Relaxed structures: In(101) on N-ended TaN(11−21) (ε-TaN structure)

The metal film is strained to fit the substrate, and the learned potential PET-MAD placed it. DFT then relaxed the substrate's upper half and the film's two nearest planes, with the rest of the film rigid.

The substrate's slab alone (45 N and 45 Ta atoms), relaxed in r2SCAN+rVV10:
90
Lattice="5.9465 0 0 2.5367 17.6581 0 0 0 29.9786" pbc="T T F"
N 3.052 0.586 5.503
Ta 0.936 1.137 5.503
N 5.776 2.947 5.5
Ta 5.533 5.121 5.502
N 3.898 6.472 5.503
Ta 1.782 7.023 5.503
N 6.622 8.833 5.5
Ta 6.379 11.007 5.502
N 4.743 12.358 5.503
Ta 2.627 12.909 5.503
N 7.468 14.719 5.5
Ta 7.224 16.893 5.502
N 1.604 5.009 5.946
N 2.45 10.895 5.946
N 3.295 16.781 5.946
Ta 4.017 2.227 6.273
Ta 4.863 8.114 6.273
Ta 5.708 13.999 6.273
Ta 0.992 3.452 7.27
Ta 3.235 5.393 7.268
Ta 1.837 9.338 7.27
Ta 4.081 11.279 7.268
Ta 2.683 15.224 7.27
Ta 4.927 17.165 7.268
N 1.209 1.311 7.514
N 5.324 4.874 7.514
N 2.055 7.197 7.514
N 6.169 10.76 7.514
N 2.901 13.083 7.514
N 7.015 16.646 7.514
N 3.093 3.297 7.776
N 3.938 9.183 7.776
N 4.784 15.069 7.776
Ta 5.368 0.669 8.24
Ta 6.213 6.555 8.24
Ta 7.059 12.441 8.24
Ta 2.4 1.805 9.216
Ta 4.664 3.767 9.216
Ta 3.246 7.691 9.216
Ta 5.51 9.653 9.216
Ta 4.091 13.577 9.216
Ta 6.356 15.539 9.216
N 0.802 3.241 9.424
N 3.47 5.553 9.424
N 1.648 9.127 9.424
N 4.315 11.439 9.424
N 2.493 15.014 9.424
N 5.161 17.325 9.424
N 4.484 1.687 9.768
N 5.33 7.573 9.768
N 6.176 13.459 9.768
Ta 1.69 4.902 10.212
Ta 2.536 10.786 10.213
Ta 3.38 16.674 10.214
Ta 3.84 0.141 11.139
Ta 6.111 2.102 11.134
Ta 4.694 6.025 11.137
Ta 6.96 7.988 11.134
Ta 5.535 11.912 11.137
Ta 7.803 13.875 11.134
N 4.858 3.914 11.339
N 5.702 9.8 11.335
N 6.545 15.686 11.336
N 2.227 1.568 11.384
N 3.078 7.455 11.391
N 3.922 13.343 11.389
N 5.891 0.075 11.77
N 6.746 5.96 11.772
N 7.588 11.845 11.768
Ta 3.084 3.233 12.156
Ta 3.936 9.118 12.178
Ta 4.782 15.001 12.185
Ta 2.491 6.075 13.05
Ta 3.329 11.967 13.049
Ta 1.631 0.189 13.055
Ta 6.056 4.227 13.138
Ta 6.897 10.117 13.126
Ta 7.733 16.009 13.122
N 4.519 5.829 13.296
N 5.359 11.72 13.294
N 6.194 17.621 13.295
Ta 5.018 1.42 13.621
N 2.106 4.215 13.558
Ta 5.87 7.298 13.609
N 2.94 10.107 13.566
Ta 6.701 13.185 13.615
N 3.776 15.991 13.57
N 5.021 3.164 14.336
N 5.799 9.056 14.283
N 6.607 14.955 14.263

The strained film alone (44 In atoms), relaxed in r2SCAN+rVV10:
44
Lattice="5.9465 0 0 2.5367 17.6581 0 0 0 29.9786" pbc="T T F"
In 6.822 14.897 16.149
In 3.968 15.831 16.216
In 4.967 0.335 16.303
In 5.929 11.832 16.28
In 3.12 12.888 16.277
In 2.009 1.118 16.436
In 2.369 4.022 16.538
In 5.298 5.283 16.459
In 5.362 8.547 16.458
In 2.469 9.971 16.5
In 2.328 6.996 16.57
In 0.855 2.175 19.029
In 3.937 0.628 19.141
In 4.076 3.77 19.086
In 4.142 6.971 19.127
In 4.064 10.194 19.095
In 6.95 11.839 19.131
In 3.899 13.427 19.119
In 6.709 15.068 19.133
In 3.639 16.618 19.128
In 1.106 5.41 19.163
In 7.035 8.633 19.153
In 5.97 0.61 21.667
In 2.957 2.215 21.667
In 5.891 3.82 21.667
In 2.878 5.425 21.667
In 5.811 7.031 21.667
In 2.798 8.636 21.667
In 5.732 10.241 21.667
In 2.719 11.847 21.667
In 5.653 13.452 21.667
In 2.64 15.057 21.667
In 5.573 16.663 21.667
In 1.813 0.61 24.366
In 4.747 2.215 24.366
In 1.734 3.82 24.366
In 4.667 5.425 24.366
In 1.654 7.031 24.366
In 4.588 8.636 24.366
In 1.575 10.241 24.366
In 4.509 11.847 24.366
In 7.442 13.452 24.366
In 4.429 15.057 24.366
In 7.363 16.663 24.366

The substrate's slab alone (45 N and 45 Ta atoms), relaxed in r2SCAN+rVV10:
90
Lattice="5.9465 0 0 2.5367 17.6581 0 0 0 29.9786" pbc="T T F"
N 3.052 0.586 5.503
Ta 0.936 1.137 5.503
N 5.776 2.947 5.5
Ta 5.533 5.121 5.502
N 3.898 6.472 5.503
Ta 1.782 7.023 5.503
N 6.622 8.833 5.5
Ta 6.379 11.007 5.502
N 4.743 12.358 5.503
Ta 2.627 12.909 5.503
N 7.468 14.719 5.5
Ta 7.224 16.893 5.502
N 1.604 5.009 5.946
N 2.45 10.895 5.946
N 3.295 16.781 5.946
Ta 4.017 2.227 6.273
Ta 4.863 8.114 6.273
Ta 5.708 13.999 6.273
Ta 0.992 3.452 7.27
Ta 3.235 5.393 7.268
Ta 1.837 9.338 7.27
Ta 4.081 11.279 7.268
Ta 2.683 15.224 7.27
Ta 4.927 17.165 7.268
N 1.209 1.311 7.514
N 5.324 4.874 7.514
N 2.055 7.197 7.514
N 6.169 10.76 7.514
N 2.901 13.083 7.514
N 7.015 16.646 7.514
N 3.093 3.297 7.776
N 3.938 9.183 7.776
N 4.784 15.069 7.776
Ta 5.368 0.669 8.24
Ta 6.213 6.555 8.24
Ta 7.059 12.441 8.24
Ta 2.4 1.805 9.216
Ta 4.664 3.767 9.216
Ta 3.246 7.691 9.216
Ta 5.51 9.653 9.216
Ta 4.091 13.577 9.216
Ta 6.356 15.539 9.216
N 0.802 3.241 9.424
N 3.47 5.553 9.424
N 1.648 9.127 9.424
N 4.315 11.439 9.424
N 2.493 15.014 9.424
N 5.161 17.325 9.424
N 4.484 1.687 9.768
N 5.33 7.573 9.768
N 6.176 13.459 9.768
Ta 1.689 4.901 10.219
Ta 2.535 10.787 10.219
Ta 3.38 16.673 10.219
Ta 3.845 0.139 11.139
Ta 6.112 2.103 11.136
Ta 4.69 6.025 11.139
Ta 6.958 7.989 11.136
Ta 5.536 11.911 11.139
Ta 7.803 13.875 11.136
N 4.857 3.914 11.34
N 5.703 9.8 11.34
N 6.548 15.686 11.34
N 2.229 1.566 11.388
N 3.075 7.452 11.388
N 3.92 13.338 11.388
N 5.895 0.076 11.773
N 6.74 5.962 11.773
N 7.586 11.848 11.773
Ta 3.085 3.232 12.163
Ta 3.931 9.118 12.163
Ta 4.777 15.004 12.163
Ta 1.642 0.186 13.055
Ta 6.051 4.229 13.136
Ta 2.488 6.072 13.055
Ta 6.897 10.116 13.136
Ta 3.333 11.958 13.055
Ta 7.742 16.002 13.136
N 4.514 5.835 13.3
N 5.359 11.721 13.3
N 6.205 17.607 13.3
Ta 5.025 1.413 13.618
N 2.099 4.214 13.563
Ta 5.871 7.299 13.618
N 2.945 10.1 13.563
Ta 6.716 13.185 13.618
N 3.79 15.986 13.563
N 4.997 3.161 14.319
N 5.843 9.047 14.319
N 6.689 14.933 14.319

The strained film alone (44 In atoms), relaxed in r2SCAN+rVV10:
44
Lattice="5.9465 0 0 2.5367 17.6581 0 0 0 29.9786" pbc="T T F"
In 5.495 1.514 16.526
In 2.482 3.119 16.526
In 5.415 4.724 16.526
In 2.402 6.329 16.526
In 5.336 7.935 16.526
In 2.323 9.54 16.526
In 5.257 11.145 16.526
In 2.244 12.751 16.526
In 5.177 14.356 16.526
In 8.111 15.961 16.526
In 5.098 17.566 16.526
In 1.371 1.479 19.182
In 4.305 3.084 19.182
In 1.292 4.689 19.182
In 4.226 6.294 19.182
In 1.213 7.9 19.182
In 4.146 9.505 19.182
In 7.08 11.11 19.182
In 4.067 12.716 19.182
In 7 14.321 19.182
In 3.987 15.926 19.182
In 6.921 17.531 19.182
In 3.154 1.535 21.722
In 6.087 3.14 21.722
In 3.074 4.745 21.722
In 6.008 6.351 21.722
In 2.995 7.956 21.722
In 5.929 9.561 21.722
In 2.916 11.166 21.722
In 5.849 12.772 21.722
In 2.836 14.377 21.722
In 5.77 15.982 21.722
In 2.757 17.588 21.722
In 4.943 1.535 24.421
In 1.931 3.14 24.421
In 4.864 4.745 24.421
In 1.851 6.351 24.421
In 4.785 7.956 24.421
In 1.772 9.561 24.421
In 4.705 11.166 24.421
In 7.639 12.772 24.421
In 4.626 14.377 24.421
In 7.559 15.982 24.421
In 4.547 17.588 24.421
